Relaxed structures from a DFT study of these cases:
- bis(ethylbenzene)molybdenum adsorbed on a full inhibitor layer of butanal (bound by butanal → C4H7O* + ½ H2; 4.0 per nm²) on bare W(110)
- the reaction [C4H7O]* + Mo(PhEt)2 → [C4H7O]Mo(PhEt)* + PhEt (Mo(PhEt)2 = bis(ethylbenzene)molybdenum) at a full inhibitor layer of butanal (bound by butanal → C4H7O* + ½ H2; 4.0 per nm²) on bare W(110)
- the reaction Mo(PhEt)2 → C16H19Mo* + H* (by C-H scission; Mo(PhEt)2 = bis(ethylbenzene)molybdenum) at a full inhibitor layer of butanal (bound by butanal → C4H7O* + ½ H2; 4.0 per nm²) on bare W(110)
- bis(ethylbenzene)molybdenum adsorbed on a full inhibitor layer of butanal (bound by butanal → C4H7O* + ½ H2; 4.0 per nm²), less one molecule per cell, on bare W(110)
- the reaction Mo(PhEt)2 → C16H19Mo* + H* (by C-H scission; Mo(PhEt)2 = bis(ethylbenzene)molybdenum) at a full inhibitor layer of butanal (bound by butanal → C4H7O* + ½ H2; 4.0 per nm²), less one molecule per cell, on bare W(110)
- the reaction [C4H7O]* + Mo(PhEt)2 → [C4H7O]Mo(PhEt)* + PhEt (Mo(PhEt)2 = bis(ethylbenzene)molybdenum) at a full inhibitor layer of butanal (bound by butanal → C4H7O* + ½ H2; 4.0 per nm²), less one molecule per cell, on bare W(110)

They can include metastable forms and reference structures, such as a clean host or a free molecule. Learned potentials proposed many of the starting structures, and made any amorphous part.

A slab (C28H45MoO5W84), relaxed in r2SCAN+rVV10 with the first 42 atoms held:
163
Lattice="12.9382 0 0 -5.9863 11.47 0 0 0 30" pbc="T T F"
W 3.862 0.273 6
W 11.586 0.819 6
W 6.373 1.365 6
W 1.159 1.912 6
W 8.883 2.458 6
W 3.669 3.004 6
W -1.545 3.55 6
W 6.179 4.096 6
W 0.965 4.643 6
W 8.69 5.189 6
W 3.476 5.735 6
W -1.738 6.281 6
W 5.986 6.827 6
W 0.772 7.374 6
W 8.497 7.92 6
W 3.283 8.466 6
W -1.931 9.012 6
W 5.793 9.558 6
W 0.579 10.104 6
W -4.635 10.651 6
W 3.09 11.197 6
W 0 0 8.235
W 7.724 0.546 8.235
W 2.51 1.092 8.235
W 10.235 1.639 8.235
W 5.021 2.185 8.235
W -0.193 2.731 8.235
W 7.531 3.277 8.235
W 2.317 3.823 8.235
W 10.042 4.37 8.235
W 4.828 4.916 8.235
W -0.386 5.462 8.235
W 7.338 6.008 8.235
W 2.124 6.554 8.235
W -3.09 7.101 8.235
W 4.635 7.647 8.235
W -0.579 8.193 8.235
W 7.145 8.739 8.235
W 1.931 9.285 8.235
W -3.283 9.832 8.235
W 4.441 10.378 8.235
W -0.772 10.924 8.235
W 6.372 1.346 10.419
W 8.703 5.183 10.418
W 0.773 7.372 10.425
W -1.976 9.015 10.445
W 3.856 0.261 10.493
W 11.598 0.831 10.486
W 1.173 1.91 10.465
W 8.885 2.465 10.48
W 3.666 3.009 10.492
W -1.538 3.566 10.465
W 6.187 4.083 10.479
W 0.956 4.65 10.501
W 3.5 5.718 10.475
W -1.747 6.265 10.487
W 5.966 6.815 10.489
W 8.48 7.912 10.49
W 3.273 8.48 10.476
W 5.797 9.55 10.474
W 0.574 10.122 10.473
W -4.65 10.66 10.492
W 3.088 11.2 10.458
W 10.235 1.635 12.567
W 5.017 2.139 12.629
W 7.544 3.257 12.557
W 2.29 3.807 12.627
W -0.383 5.464 12.647
W 7.313 5.955 12.61
W 4.623 7.651 12.648
W -0.608 8.216 12.564
W 1.918 9.254 12.606
W -5.979 11.454 12.628
W 2.537 1.066 12.705
W 2.204 6.608 12.708
W -3.142 7.103 12.688
W 7.087 8.778 12.699
W -3.299 9.813 12.729
W 4.402 10.413 12.75
W -0.798 10.841 12.66
W 7.669 0.528 12.758
W -0.184 2.742 12.799
W 10.042 4.378 12.792
W 4.82 4.86 12.819
O -0.148 7.247 14.333
O 5.96 8.025 14.339
C 9.384 0.452 14.429
O 3.466 4.252 14.373
C 1.223 7.704 14.438
C 4.029 1.854 14.604
C 4.402 3.264 14.612
C -1.175 4.134 14.551
C 6.371 5.624 14.649
C 6.863 6.991 14.586
O 8.028 0.604 14.695
H 9.931 1.413 14.667
O 10.38 4.264 14.73
H 2.918 1.716 14.767
Mo -1.908 8.419 14.801
H -0.648 5.037 14.917
H 5.286 5.645 14.887
C 2.114 6.674 14.946
H 1.283 8.706 14.905
C 4.085 10.715 14.915
C -0.53 2.873 14.974
H 7.109 3.661 15.241
H 1.572 5.774 15.238
H 7.637 7.285 15.275
H 3.35 10.022 15.333
H 4.787 0.028 15.435
H 12.007 0.052 15.416
H 11.652 2.189 15.358
H 5.095 3.553 15.396
H 8.241 4.961 15.446
H 5.899 1.359 15.524
C 4.844 1.098 15.647
H 1.417 3.611 15.564
C 7.183 4.713 15.566
H 4.161 7.131 15.573
H 7.357 9.044 15.876
C 5.224 10.927 15.887
H 1.072 1.968 16.041
C 0.625 2.966 15.957
C 3.154 7.069 15.989
H 5.657 9.951 16.09
H 8.88 6.759 16.443
H 2.94 8.084 16.35
C -3.267 7.491 16.484
C -3.545 8.88 16.544
H -4.901 10.506 16.52
H -1.753 5.966 16.647
C -2.464 9.78 16.606
H -2.689 10.832 16.604
C -1.943 7.03 16.674
C 8.005 9.422 16.661
H 3.352 5.086 16.834
C -1.128 9.326 16.811
C -0.9 7.948 16.918
H -0.316 10.034 16.917
H 10.296 1.085 17.012
C 6.788 4.827 17.038
H 0.115 7.581 17.024
C 4.401 1.433 17.074
C 10.769 0.116 17.194
H 3.324 1.295 17.209
H 5.747 4.541 17.202
C 3.152 6.106 17.172
H 4.614 2.478 17.308
C 0.2 3.458 17.34
H -0.166 4.487 17.295
H 6.891 5.859 17.385
H -0.603 2.839 17.748
H 7.419 4.193 17.664
H 2.18 6.097 17.673
H 4.052 10.961 17.716
H 4.918 0.819 17.814
H 11.615 0.281 17.867
H 3.911 6.379 17.91
H 1.038 3.44 18.043
C 7.422 9.079 18.035
H 6.409 9.468 18.138
H 7.385 7.998 18.183
H -4.904 9.501 18.835
